Computed properties of Rb5PI2 (P4/mmm)

This crystal was modelled from Na5PH2 (P4/mmm; itself a randomly generated crystal) by replacing Na by Rb, then replacing H by F, then replacing F by I.

Method
The geometry is from PBEsol (GPAW, 600 eV cutoff) under symmetry constraints. Values from the machine-learned potential PET-MAD-S 1.6 follow a separate relaxation.

Computing times, on virtual CPUs of a shared server
Method | k-points | One run
PBEsol (GPAW) | 4×4×3 | 3.1 min on 2 CPUs
PET-MAD-S 1.6 | n/a | under 1 s on 1 CPU
One run is the wall time to compute the 8-atom cell from scratch, at fixed geometry with those k-points, plus any analysis of its bands, orbitals and charges, which differs between methods.

An atom moved by 1.1 Å as the cell relaxed, so its bonds may not be those that it was built with. The cell's proportions changed by 27% as it relaxed. A machine-learned potential finds that this structure, once disturbed, distorts and gains at least 98 meV per atom. Spin-orbit coupling is left out of the properties listed below, though the crystal holds I. The formation energy's elemental references include the I2 molecule and orthorhombic P.

Properties
Property | Method and value
Band gap (eV) | PBEsol gives 0.53
Formation energy (eV/atom) | PBEsol gives −0.756, PET-MAD-S 1.6 gives −0.900
Volume per atom (Å³) | PBEsol gives 60.73, PET-MAD-S 1.6 gives 57.67
Harmonic-mean electron mass (m_e) | PBEsol gives 0.280

In PBEsol the gap is indirect; the valence edge is mainly P p; the conduction edge is mainly Rb s and P s. mBJ in the program VASP has no result, as it failed a test of convergence.

Stability
At 0 K, PBEsol finds it unstable, with imaginary vibration at the zone centre (down to 31i cm⁻¹).

Structure
The crystal is tetragonal (P4/mmm). Its primitive cell in JSON:
{"lattice_angstrom": [[6.1135, 0.0, 0.0], [0.0, 6.1135, 0.0], [0.0, 0.0, 12.9989]], "species": ["I", "I", "Rb", "Rb", "Rb", "Rb", "Rb", "P"], "fractional": [[0.5, 0.5, 0.2099], [0.5, 0.5, 0.7901], [0.5, 0.0, 0.3336], [0.0, 0.5, 0.3336], [0.5, 0.0, 0.6664], [0.0, 0.5, 0.6664], [0.5, 0.5, 0.5], [0.0, 0.0, 0.5]]}